Relaxed structures from a DFT study of these cases:
- the reaction Hf(tfac)* + Htfac(g) → Hf(tfac)2* + H* (on O) (tfac = trifluoroacetylacetonate) at a top Hf atom (originally bonded to 6 O) on bare monoclinic HfO2(-111)
- a top Hf atom (originally bonded to 6 O) carrying 1 tfac (the surface has 1 H on its O atoms; tfac = trifluoroacetylacetonate) on bare monoclinic HfO2(-111)
- a top Hf atom (originally bonded to 6 O) carrying 2 tfac (the surface has 2 H on its O atoms; tfac = trifluoroacetylacetonate) on bare monoclinic HfO2(-111)

They can include metastable forms and reference structures, such as a clean host or a free molecule. Learned potentials proposed many of the starting structures, and made any amorphous part.

A slab (C10F6H10Hf36O76), relaxed in r2SCAN+rVV10 with the first 36 atoms held:
138
Lattice="11.8704 0 0 -4.9449 11.0328 0 0 0 27.5" pbc="T T F"
O 7.925 3.174 6
O 2.319 6.852 6
O -3.286 10.529 6
O 10.59 0.415 6.448
O 4.985 4.093 6.448
O -0.62 7.771 6.448
O 4.385 0.5 6.553
O -1.22 4.177 6.553
O 5.045 7.855 6.553
O 8.164 0.628 6.949
Hf 9.442 2.306 6.904
O 2.559 4.306 6.949
Hf 3.837 5.984 6.904
O -3.046 7.983 6.949
Hf -1.768 9.662 6.904
O 1.771 1.988 7.136
O 8.036 5.665 7.136
O 2.431 9.343 7.136
Hf 3.791 2.556 7.16
Hf -1.815 6.234 7.16
Hf 4.451 9.911 7.16
Hf 6.25 0.095 7.445
Hf 0.579 0.316 7.425
Hf 0.645 3.773 7.445
Hf 6.844 3.994 7.425
Hf 6.91 7.45 7.445
Hf 1.239 7.671 7.425
O 5.826 2.099 7.943
O 0.221 5.776 7.943
O 6.486 9.454 7.943
O -0.571 2.208 8.154
O 5.695 5.886 8.154
O 0.089 9.564 8.154
O 8.513 3.061 8.492
O 2.908 6.738 8.492
O -2.697 10.416 8.492
O 3.737 2.906 9.119
O -1.878 6.563 9.114
O 4.392 10.27 9.136
O 6.646 0.175 9.505
O 1.025 3.843 9.488
O 7.284 7.535 9.49
O 0.224 0.269 9.707
O 6.491 3.936 9.745
O 0.896 7.632 9.726
Hf 5.518 2.024 10.045
Hf -0.116 5.711 10.027
Hf 6.118 9.38 10.027
O 4.22 0.432 10.169
Hf -0.306 2.227 10.228
O -1.377 4.101 10.244
O 4.861 7.783 10.191
Hf 5.991 5.919 10.28
Hf 0.38 9.602 10.272
Hf 2.922 7.209 10.516
Hf -2.658 10.887 10.459
O 9.671 1.672 10.61
Hf 8.529 3.516 10.554
O 4.058 5.35 10.601
O -1.572 9.045 10.552
Hf 2.774 3.789 10.714
Hf -2.85 7.446 10.709
Hf 8.356 0.101 10.794
O 1.723 1.835 11.045
O 8.038 5.504 11.042
O 2.437 9.193 11.075
O 7.245 1.923 11.307
O 1.614 5.596 11.257
O -3.99 9.298 11.251
O 4.434 2.818 11.601
O -1.097 6.642 11.567
O 5.18 10.239 11.647
O 6.056 6.504 12.263
O 0.419 10.087 12.277
O -0.232 2.796 12.362
H 0.083 3.736 12.379
O -2.338 10.942 12.579
O 8.889 3.607 12.72
O 3.184 7.214 12.651
O 2.401 3.674 12.817
O -3.189 7.373 12.785
O 8.05 0.032 12.88
Hf 1.556 1.693 13.21
O 6.414 3.824 13.287
Hf 7.672 5.452 13.342
Hf -3.602 9.356 13.3
Hf 1.985 5.666 13.434
Hf 2.085 9.127 13.355
O 0.267 0.145 13.548
Hf 4.483 3.245 13.544
O -0.053 5.039 13.459
Hf -1.151 6.939 13.532
Hf 7.651 2.017 13.573
O 0.854 7.441 13.636
Hf 5.153 10.595 13.612
O 5.671 1.507 13.844
Hf 5.073 7.155 13.853
O 6.403 8.851 13.914
Hf -0.506 10.832 13.865
O 9.769 1.576 14.093
O 3.969 5.241 14.111
Hf -1.38 3.592 14.172
O -1.753 8.98 14.188
O 3.248 1.676 14.338
O 3.946 9.017 14.293
O -2.338 5.532 14.361
O 0.491 2.585 14.788
O 6.563 6.236 14.774
O 0.946 9.9 14.772
O 8.108 3.44 15.236
O 7.682 0.808 15.457
H 0.978 2.922 15.543
O 1.538 5.437 15.537
O -1 4.08 16.241
C 7.75 3.505 16.479
C 7.422 1.1 16.638
C 1.742 5.178 16.746
H 7.081 5.484 16.655
F 3.533 6.744 16.667
H 8.787 5.294 16.921
F 4.033 4.675 17.109
C 7.821 4.833 17.136
F 2.844 9.834 17.14
C 7.326 2.383 17.187
C -0.385 3.962 17.336
C 3.111 5.638 17.297
C 0.902 4.49 17.616
C 2.263 10.939 17.589
F 0.95 10.704 17.751
H 10.348 2.304 18.025
H 7.067 2.492 18.229
H 7.639 4.769 18.207
C -1.092 3.22 18.431
H 1.267 4.35 18.623
F 3.078 5.908 18.609
F 7.714 0.166 18.817
H 9.942 3.83 18.783
H -0.444 2.992 19.274

A slab (C10F6H10Hf36O76), relaxed in r2SCAN+rVV10 with the first 36 atoms held:
138
Lattice="11.8704 0 0 -4.9449 11.0328 0 0 0 27.5" pbc="T T F"
O 7.925 3.174 6
O 2.319 6.852 6
O -3.286 10.529 6
O 10.59 0.415 6.448
O 4.985 4.093 6.448
O -0.62 7.771 6.448
O 4.385 0.5 6.553
O -1.22 4.177 6.553
O 5.045 7.855 6.553
O 8.164 0.628 6.949
Hf 9.442 2.306 6.904
O 2.559 4.306 6.949
Hf 3.837 5.984 6.904
O -3.046 7.983 6.949
Hf -1.768 9.662 6.904
O 1.771 1.988 7.136
O 8.036 5.665 7.136
O 2.431 9.343 7.136
Hf 3.791 2.556 7.16
Hf -1.815 6.234 7.16
Hf 4.451 9.911 7.16
Hf 6.25 0.095 7.445
Hf 0.579 0.316 7.425
Hf 0.645 3.773 7.445
Hf 6.844 3.994 7.425
Hf 6.91 7.45 7.445
Hf 1.239 7.671 7.425
O 5.826 2.099 7.943
O 0.221 5.776 7.943
O 6.486 9.454 7.943
O -0.571 2.208 8.154
O 5.695 5.886 8.154
O 0.089 9.564 8.154
O 8.513 3.061 8.492
O 2.908 6.738 8.492
O -2.697 10.416 8.492
O 3.739 2.909 9.117
O -1.878 6.566 9.114
O 4.393 10.271 9.137
O 6.647 0.176 9.505
O 1.025 3.844 9.488
O 7.284 7.537 9.491
O 0.223 0.268 9.707
O 6.491 3.936 9.745
O 0.896 7.634 9.725
Hf 5.518 2.024 10.044
Hf -0.117 5.713 10.027
Hf 6.118 9.38 10.029
O 4.218 0.431 10.16
Hf -0.307 2.227 10.225
O -1.377 4.102 10.242
O 4.861 7.783 10.189
Hf 5.992 5.92 10.283
Hf 0.38 9.604 10.271
Hf 2.923 7.211 10.515
Hf -2.658 10.886 10.459
O 9.672 1.674 10.613
Hf 8.528 3.519 10.555
O 4.06 5.349 10.606
O -1.571 9.045 10.558
Hf 2.774 3.789 10.711
Hf -2.852 7.446 10.712
Hf 8.358 0.101 10.793
O 1.722 1.835 11.042
O 8.038 5.506 11.041
O 2.437 9.194 11.073
O 7.245 1.923 11.306
O 1.615 5.599 11.253
O -3.989 9.297 11.254
O 4.426 2.805 11.599
O -1.101 6.639 11.568
O 5.182 10.238 11.653
O 6.06 6.515 12.264
O 0.426 10.109 12.271
O -0.226 2.804 12.36
H 0.101 3.739 12.367
O 3.189 7.219 12.648
O -2.336 10.944 12.577
O 8.889 3.61 12.721
O 2.402 3.68 12.813
O -3.189 7.371 12.792
O 8.053 0.037 12.877
Hf 1.562 1.694 13.206
O 6.406 3.832 13.243
Hf 2.086 9.133 13.35
Hf -3.602 9.358 13.301
Hf 7.667 5.451 13.35
Hf 1.987 5.675 13.427
Hf 4.483 3.252 13.538
O -0.046 5.047 13.458
Hf -1.153 6.939 13.533
O 0.269 0.149 13.55
Hf 7.648 2.021 13.566
O 0.851 7.451 13.612
Hf 5.152 10.601 13.621
O 5.676 1.52 13.863
Hf 5.074 7.161 13.854
O 6.403 8.856 13.921
Hf -0.502 10.839 13.863
O 9.779 1.593 14.087
O 3.965 5.243 14.11
Hf -1.365 3.595 14.158
O -1.75 8.984 14.187
O 3.251 1.678 14.335
O 3.943 9.02 14.295
O -2.336 5.522 14.366
O 0.506 2.597 14.782
O 6.556 6.233 14.779
O 0.946 9.901 14.767
O 8.025 3.449 15.226
O 7.768 0.77 15.434
O 1.531 5.502 15.537
H 0.985 2.893 15.559
O -1.008 4.067 16.243
C 7.797 3.464 16.499
C 7.76 1.037 16.65
C 1.754 5.183 16.728
H 6.996 5.397 16.7
F 3.577 6.717 16.672
H 8.714 5.316 16.921
F 4.039 4.629 17.075
C 7.619 2.297 17.239
C 7.785 4.792 17.159
C -0.364 3.935 17.32
C 3.136 5.607 17.281
F 2.361 9.814 17.302
F 4.417 10.5 17.323
C 0.928 4.461 17.584
C 3.132 10.864 17.551
H 10.53 2.187 18.022
H 7.642 4.714 18.235
H 7.523 2.371 18.31
C -1.03 3.158 18.416
H 1.313 4.289 18.578
F 3.112 5.853 18.599
H 9.928 3.679 18.715
F 7.976 0.121 18.861
H -0.392 3.02 19.285

A slab (C10F6H10Hf36O76), relaxed in r2SCAN+rVV10 with the first 36 atoms held:
138
Lattice="11.8704 0 0 -4.9449 11.0328 0 0 0 27.5" pbc="T T F"
O 7.925 3.174 6
O 2.319 6.852 6
O -3.286 10.529 6
O 10.59 0.415 6.448
O 4.985 4.093 6.448
O -0.62 7.771 6.448
O 4.385 0.5 6.553
O -1.22 4.177 6.553
O 5.045 7.855 6.553
O 8.164 0.628 6.949
Hf 9.442 2.306 6.904
O 2.559 4.306 6.949
Hf 3.837 5.984 6.904
O -3.046 7.983 6.949
Hf -1.768 9.662 6.904
O 1.771 1.988 7.136
O 8.036 5.665 7.136
O 2.431 9.343 7.136
Hf 3.791 2.556 7.16
Hf -1.815 6.234 7.16
Hf 4.451 9.911 7.16
Hf 6.25 0.095 7.445
Hf 0.579 0.316 7.425
Hf 0.645 3.773 7.445
Hf 6.844 3.994 7.425
Hf 6.91 7.45 7.445
Hf 1.239 7.671 7.425
O 5.826 2.099 7.943
O 0.221 5.776 7.943
O 6.486 9.454 7.943
O -0.571 2.208 8.154
O 5.695 5.886 8.154
O 0.089 9.564 8.154
O 8.513 3.061 8.492
O 2.908 6.738 8.492
O -2.697 10.416 8.492
O 3.738 2.905 9.112
O -1.876 6.577 9.131
O 4.398 10.278 9.135
O 6.643 0.174 9.497
O 1.02 3.853 9.49
O 7.303 7.534 9.501
O 0.221 0.268 9.705
O 6.489 3.939 9.747
O 0.897 7.637 9.727
Hf 5.519 2.017 10.044
Hf -0.149 5.733 10.045
Hf 6.132 9.38 10.028
O 4.864 7.791 10.149
O 4.211 0.431 10.154
Hf -0.31 2.238 10.216
O -1.39 4.104 10.228
Hf 5.997 5.926 10.277
Hf 0.374 9.606 10.271
Hf 2.937 7.237 10.492
Hf -2.664 10.886 10.461
O 9.679 1.674 10.623
Hf 8.52 3.514 10.559
O 4.056 5.353 10.605
O -1.57 9.043 10.571
Hf 2.782 3.778 10.687
Hf 8.359 0.105 10.785
Hf -2.824 7.432 10.775
O 1.697 1.84 11.042
O 8.036 5.505 11.063
O 2.432 9.212 11.064
O 7.23 1.907 11.29
O 1.617 5.601 11.252
O -3.987 9.296 11.265
O 4.41 2.79 11.595
O -1.074 6.607 11.652
O 5.177 10.232 11.652
O 6.049 6.546 12.245
O 0.42 10.119 12.271
O -0.22 2.891 12.358
H 0.173 3.788 12.365
O 3.237 7.253 12.593
O -2.354 10.964 12.571
O 8.85 3.543 12.686
O 2.409 3.679 12.789
O -3.181 7.395 12.849
O 8.053 0.052 12.878
Hf 1.552 1.712 13.217
O 6.352 3.846 13.198
Hf 7.636 5.438 13.33
Hf 1.999 5.7 13.304
Hf 2.088 9.156 13.338
Hf -3.607 9.376 13.311
Hf 4.453 3.258 13.539
O 0.259 0.167 13.574
Hf 7.62 2.025 13.571
O 0.916 7.462 13.605
Hf 5.143 10.61 13.617
O 0.082 5.07 13.723
Hf -1.139 6.965 13.727
O 5.646 1.54 13.85
Hf 5.071 7.195 13.838
O 6.39 8.871 13.926
Hf -0.519 10.848 13.861
O 9.765 1.587 14.11
Hf -1.386 3.577 14.134
O 3.847 5.289 14.194
O -2.37 5.437 14.21
O -1.764 9.053 14.209
O 3.243 1.673 14.327
O 3.932 9.035 14.304
O 0.512 2.619 14.795
O 6.519 6.23 14.759
O 0.951 9.923 14.766
O 7.949 3.523 15.174
O 7.683 0.864 15.467
H 0.454 2.139 15.626
O -0.749 6.782 15.837
O -1.292 3.889 16.23
C 7.793 3.587 16.456
H 0.985 8.463 16.542
H 8.686 5.499 16.647
C 7.606 1.174 16.674
C -0.011 6.607 16.833
H 6.959 5.477 16.854
C 7.873 4.926 17.094
F 3.145 9.924 17.137
C 7.569 2.452 17.227
C -0.544 4.182 17.211
C 0.742 7.783 17.359
C 0.095 5.363 17.522
F -0.188 1.857 17.571
C 2.595 11.022 17.652
H 1.629 7.496 17.922
H 0.082 8.333 18.038
F 1.31 10.749 17.957
C -0.418 3.024 18.217
H 7.997 4.844 18.172
H 7.493 2.556 18.298
H 0.705 5.359 18.413
F 8.17 0.259 18.811
F 10.302 2.876 18.892
F 0.563 3.181 19.11

A slab (C10F6H10Hf36O76), relaxed in r2SCAN+rVV10 with the first 36 atoms held:
138
Lattice="11.8704 0 0 -4.9449 11.0328 0 0 0 27.5" pbc="T T F"
O 7.925 3.174 6
O 2.319 6.852 6
O -3.286 10.529 6
O 10.59 0.415 6.448
O 4.985 4.093 6.448
O -0.62 7.771 6.448
O 4.385 0.5 6.553
O -1.22 4.177 6.553
O 5.045 7.855 6.553
O 8.164 0.628 6.949
Hf 9.442 2.306 6.904
O 2.559 4.306 6.949
Hf 3.837 5.984 6.904
O -3.046 7.983 6.949
Hf -1.768 9.662 6.904
O 1.771 1.988 7.136
O 8.036 5.665 7.136
O 2.431 9.343 7.136
Hf 3.791 2.556 7.16
Hf -1.815 6.234 7.16
Hf 4.451 9.911 7.16
Hf 6.25 0.095 7.445
Hf 0.579 0.316 7.425
Hf 0.645 3.773 7.445
Hf 6.844 3.994 7.425
Hf 6.91 7.45 7.445
Hf 1.239 7.671 7.425
O 5.826 2.099 7.943
O 0.221 5.776 7.943
O 6.486 9.454 7.943
O -0.571 2.208 8.154
O 5.695 5.886 8.154
O 0.089 9.564 8.154
O 8.513 3.061 8.492
O 2.908 6.738 8.492
O -2.697 10.416 8.492
O 3.731 2.889 9.132
O -1.882 6.544 9.126
O 4.386 10.253 9.124
O 6.636 0.18 9.497
O 1.029 3.839 9.509
O 7.288 7.507 9.49
O 0.233 0.285 9.728
O 6.499 3.943 9.726
O 0.894 7.616 9.727
Hf 5.485 2.02 10.045
Hf -0.114 5.698 10.037
Hf 6.153 9.382 10.035
O 4.225 0.423 10.232
O 4.877 7.786 10.241
Hf -0.288 2.245 10.323
O -1.375 4.098 10.285
Hf 5.977 5.914 10.262
Hf 0.392 9.595 10.266
Hf 8.531 3.497 10.481
O 4.037 5.353 10.547
Hf 2.919 7.202 10.498
O -1.554 9.027 10.527
Hf -2.679 10.841 10.482
O 9.64 1.685 10.556
Hf 2.775 3.781 10.747
Hf -2.846 7.481 10.727
Hf 8.359 0.093 10.751
O 2.444 9.185 11.046
O 1.794 1.808 11.064
O 8.05 5.488 11.063
O -3.981 9.282 11.225
O 7.235 1.937 11.292
O 1.618 5.59 11.291
O 4.505 2.905 11.623
O -1.081 6.633 11.588
O 5.179 10.314 11.589
O 6.011 6.334 12.277
O 0.419 10.019 12.277
O -0.226 2.584 12.4
O 3.194 7.218 12.635
O -2.394 10.882 12.631
O 8.86 3.571 12.679
O -3.186 7.371 12.8
O 3.075 11.024 12.85
O 2.428 3.642 12.852
Hf 1.527 1.642 13.179
Hf 7.723 5.421 13.201
Hf 1.987 5.622 13.441
Hf 2.069 9.117 13.353
Hf 7.63 1.977 13.46
O 6.486 3.839 13.52
Hf -1.121 6.913 13.543
O 6.275 8.757 13.519
Hf -3.606 9.301 13.531
Hf 4.49 3.217 13.599
O -0.009 5.063 13.619
Hf 5.151 10.553 13.553
O 0.256 0.103 13.736
O 5.674 1.461 13.71
O 0.896 7.417 13.684
Hf 4.985 7.175 13.76
Hf -1.316 3.508 13.906
Hf -0.5 10.803 13.851
O 9.663 1.509 14.066
O 4.018 5.262 14.094
O -1.555 8.912 14.132
O 3.26 1.635 14.324
O -2.385 5.438 14.278
O 3.935 9.012 14.32
O 6.657 6.381 14.837
O 1.032 9.982 14.779
O 0.605 2.669 14.933
H 7.17 7.121 15.241
O 7.658 2.42 15.546
O -3.871 8.77 15.494
O 1.823 5.234 15.572
O 10.14 3.565 16.019
H -3.037 8.688 15.965
F 5.024 3.462 16.068
H 0.777 0.306 16.231
C 0.843 2.439 16.186
C 7.343 3.126 16.535
H 11.13 1.11 16.552
C 1.931 4.633 16.657
C 0.334 1.161 16.753
C 9.511 4.238 16.883
H -1.075 5.921 16.901
C 5.891 2.931 17.003
C 1.523 3.34 17.004
F 5.589 1.642 17.112
C 8.152 4.023 17.208
F 3.688 6.067 17.337
C -1.591 5.286 17.625
H 0.52 1.077 17.821
C 2.548 5.513 17.765
H 1.702 3.034 18.024
H 7.72 4.601 18.011
F 1.696 6.507 18.071
F 5.599 3.538 18.151
H -0.812 4.802 18.221
H -2.217 5.893 18.274
F 2.816 4.844 18.896

A slab (C10F6H10Hf36O76), relaxed in r2SCAN+rVV10 with the first 36 atoms held:
138
Lattice="11.8704 0 0 -4.9449 11.0328 0 0 0 27.5" pbc="T T F"
O 7.925 3.174 6
O 2.319 6.852 6
O -3.286 10.529 6
O 10.59 0.415 6.448
O 4.985 4.093 6.448
O -0.62 7.771 6.448
O 4.385 0.5 6.553
O -1.22 4.177 6.553
O 5.045 7.855 6.553
O 8.164 0.628 6.949
Hf 9.442 2.306 6.904
O 2.559 4.306 6.949
Hf 3.837 5.984 6.904
O -3.046 7.983 6.949
Hf -1.768 9.662 6.904
O 1.771 1.988 7.136
O 8.036 5.665 7.136
O 2.431 9.343 7.136
Hf 3.791 2.556 7.16
Hf -1.815 6.234 7.16
Hf 4.451 9.911 7.16
Hf 6.25 0.095 7.445
Hf 0.579 0.316 7.425
Hf 0.645 3.773 7.445
Hf 6.844 3.994 7.425
Hf 6.91 7.45 7.445
Hf 1.239 7.671 7.425
O 5.826 2.099 7.943
O 0.221 5.776 7.943
O 6.486 9.454 7.943
O -0.571 2.208 8.154
O 5.695 5.886 8.154
O 0.089 9.564 8.154
O 8.513 3.061 8.492
O 2.908 6.738 8.492
O -2.697 10.416 8.492
O 3.741 2.898 9.118
O -1.875 6.563 9.13
O 4.395 10.275 9.136
O 6.65 0.173 9.508
O 1.026 3.861 9.497
O 7.301 7.537 9.5
O 0.219 0.276 9.736
O 6.49 3.942 9.734
O 0.899 7.635 9.732
Hf 5.503 2.011 10.038
Hf -0.121 5.707 10.013
O 4.871 7.788 10.148
Hf 6.146 9.396 10.06
O 4.222 0.421 10.19
O -1.392 4.105 10.23
Hf -0.299 2.262 10.309
Hf 5.991 5.93 10.262
Hf 0.369 9.618 10.312
Hf 8.52 3.524 10.506
Hf 2.944 7.222 10.47
O -1.562 9.021 10.54
Hf -2.683 10.853 10.457
O 9.654 1.682 10.604
O 4.049 5.362 10.586
Hf 2.784 3.782 10.703
Hf 8.39 0.093 10.778
Hf -2.853 7.46 10.759
O 1.774 1.832 11.01
O 8.026 5.512 11.04
O 2.429 9.194 11.07
O 7.233 1.922 11.288
O 1.618 5.613 11.265
O -3.965 9.29 11.278
O 4.474 2.857 11.602
O -1.066 6.57 11.615
O 5.132 10.191 11.658
O 6.022 6.5 12.252
O -0.196 2.75 12.364
O 0.413 10.035 12.351
O -2.287 10.959 12.542
O 3.219 7.272 12.586
O 8.837 3.597 12.661
O 2.435 3.681 12.793
O -3.196 7.376 12.828
O 3.052 11.024 12.895
Hf 1.511 1.7 13.115
Hf 2.153 9.083 13.229
O 0.241 0.138 13.296
Hf 7.663 5.488 13.285
Hf 2.019 5.67 13.313
Hf 7.579 1.997 13.427
O 6.429 3.818 13.364
Hf -3.531 9.39 13.459
Hf 4.475 3.244 13.565
Hf -1.08 6.865 13.559
Hf 5.181 10.608 13.678
O 5.625 1.424 13.789
O 0.963 7.445 13.762
Hf -1.343 3.509 13.901
O 0.143 5.065 13.919
Hf 5.104 7.189 13.864
O 6.435 8.84 13.921
Hf -0.698 10.843 13.913
O 9.628 1.579 13.978
O -1.468 8.802 13.951
O 3.859 5.306 14.189
O 3.224 1.746 14.287
O -2.347 5.404 14.253
O 3.929 8.998 14.304
O 6.567 6.217 14.761
O 0.432 2.37 14.912
O 1.013 9.964 14.91
O -2.647 10.429 15.15
O 7.676 2.554 15.48
H 0.829 9.258 15.538
H 1.872 0.127 15.61
O 5.817 10.931 15.791
F 5.062 3.516 16.022
O 10.178 3.572 16.04
H 2.563 3.405 16.131
C 0.739 2.349 16.175
H 1.136 4.408 16.356
C 7.372 3.195 16.519
C 1.604 3.465 16.651
C 11.273 0.313 16.833
C 5.919 2.995 16.967
C 9.57 4.195 16.951
C 0.309 1.376 17.062
F 5.621 1.701 17.078
H -0.96 5.828 17.104
C 8.202 4.012 17.257
H 1.776 3.445 17.725
C -1.494 5.151 17.776
F 5.204 9.505 17.852
H 0.636 1.489 18.087
F 5.608 3.6 18.112
H 7.787 4.547 18.097
C 5.881 10.612 18.125
H -0.736 4.59 18.33
H -2.099 5.724 18.475
F 10.034 0.387 18.86
F 6.936 10.282 18.893

A slab (C10F6H10Hf36O76), relaxed in r2SCAN+rVV10 with the first 36 atoms held:
138
Lattice="11.8704 0 0 -4.9449 11.0328 0 0 0 27.5" pbc="T T F"
O 7.925 3.174 6
O 2.319 6.852 6
O -3.286 10.529 6
O 10.59 0.415 6.448
O 4.985 4.093 6.448
O -0.62 7.771 6.448
O 4.385 0.5 6.553
O -1.22 4.177 6.553
O 5.045 7.855 6.553
O 8.164 0.628 6.949
Hf 9.442 2.306 6.904
O 2.559 4.306 6.949
Hf 3.837 5.984 6.904
O -3.046 7.983 6.949
Hf -1.768 9.662 6.904
O 1.771 1.988 7.136
O 8.036 5.665 7.136
O 2.431 9.343 7.136
Hf 3.791 2.556 7.16
Hf -1.815 6.234 7.16
Hf 4.451 9.911 7.16
Hf 6.25 0.095 7.445
Hf 0.579 0.316 7.425
Hf 0.645 3.773 7.445
Hf 6.844 3.994 7.425
Hf 6.91 7.45 7.445
Hf 1.239 7.671 7.425
O 5.826 2.099 7.943
O 0.221 5.776 7.943
O 6.486 9.454 7.943
O -0.571 2.208 8.154
O 5.695 5.886 8.154
O 0.089 9.564 8.154
O 8.513 3.061 8.492
O 2.908 6.738 8.492
O -2.697 10.416 8.492
O 3.746 2.913 9.109
O -1.874 6.573 9.14
O 4.391 10.261 9.139
O 6.645 0.163 9.498
O 1.016 3.867 9.497
O 7.311 7.534 9.505
O 0.221 0.267 9.732
O 6.493 3.943 9.747
O 0.905 7.641 9.723
Hf 5.515 2.015 10.041
Hf 6.139 9.389 10.031
Hf -0.146 5.718 10.056
O 4.218 0.423 10.169
O -1.402 4.11 10.239
O 4.876 7.79 10.162
Hf -0.3 2.268 10.292
Hf 6.006 5.927 10.28
Hf 0.365 9.6 10.266
Hf -2.674 10.879 10.445
Hf 8.512 3.504 10.542
Hf 2.95 7.218 10.468
O 9.65 1.671 10.566
O 4.064 5.358 10.602
O -1.573 9.038 10.563
Hf 2.773 3.779 10.686
Hf 8.368 0.126 10.776
Hf -2.816 7.421 10.79
O 1.767 1.839 10.992
O 8.044 5.502 11.084
O 2.438 9.202 11.072
O 1.636 5.624 11.248
O 7.215 1.896 11.292
O -3.988 9.285 11.285
O 4.422 2.799 11.587
O -1.053 6.613 11.661
O 5.177 10.246 11.661
O -0.221 2.718 12.321
O 6.056 6.526 12.258
O 0.411 10.065 12.296
O 3.248 7.28 12.592
O -2.366 10.961 12.552
O 8.851 3.486 12.658
O 2.428 3.687 12.784
O 8.038 0.042 12.892
O -3.156 7.397 12.884
Hf 1.49 1.736 13.149
O 6.36 3.823 13.2
Hf 2.17 9.087 13.214
Hf 7.653 5.408 13.337
Hf 2.002 5.686 13.294
Hf -3.606 9.37 13.328
Hf 4.45 3.249 13.525
O 0.275 0.143 13.637
Hf 7.627 2.022 13.582
O 0.937 7.51 13.629
Hf 5.155 10.614 13.626
Hf -1.114 6.942 13.74
O 5.643 1.498 13.828
O 0.139 5.125 13.795
Hf -0.609 10.884 13.789
Hf -1.255 3.535 13.924
Hf 5.095 7.175 13.851
O 6.386 8.858 13.932
O -2.321 5.372 14.115
O 9.725 1.563 14.168
O 3.865 5.291 14.181
O -1.735 9.108 14.227
O 3.243 1.659 14.269
O 3.921 9.043 14.313
O 0.553 2.608 14.787
O 6.545 6.224 14.768
O 1.013 9.972 14.828
O 7.873 3.581 15.177
H 1.581 10.64 15.269
H 0.37 2.021 15.526
O 7.544 0.92 15.574
O -0.809 6.832 15.851
O -1.269 3.872 16.103
C 7.945 3.674 16.448
H 8.789 5.612 16.509
H 1.132 8.347 16.543
C 7.708 1.271 16.781
C -0.022 6.59 16.804
H 7.097 5.542 16.918
C -0.496 4.133 17.057
C 8.051 5.026 17.056
C 7.895 2.54 17.278
F 3.327 10.069 17.325
F -0.4 1.772 17.423
C 0.143 5.316 17.399
C 0.738 7.748 17.366
C 7.61 0.111 17.775
H 0.037 8.398 17.897
F 1.371 10.785 17.925
H 1.53 7.451 18.05
C -0.309 2.963 18.051
H 8.305 4.965 18.112
H 8.003 2.672 18.343
H 0.797 5.274 18.259
F 0.865 2.984 18.694
F 8.086 0.411 18.988
F -1.281 2.989 18.983
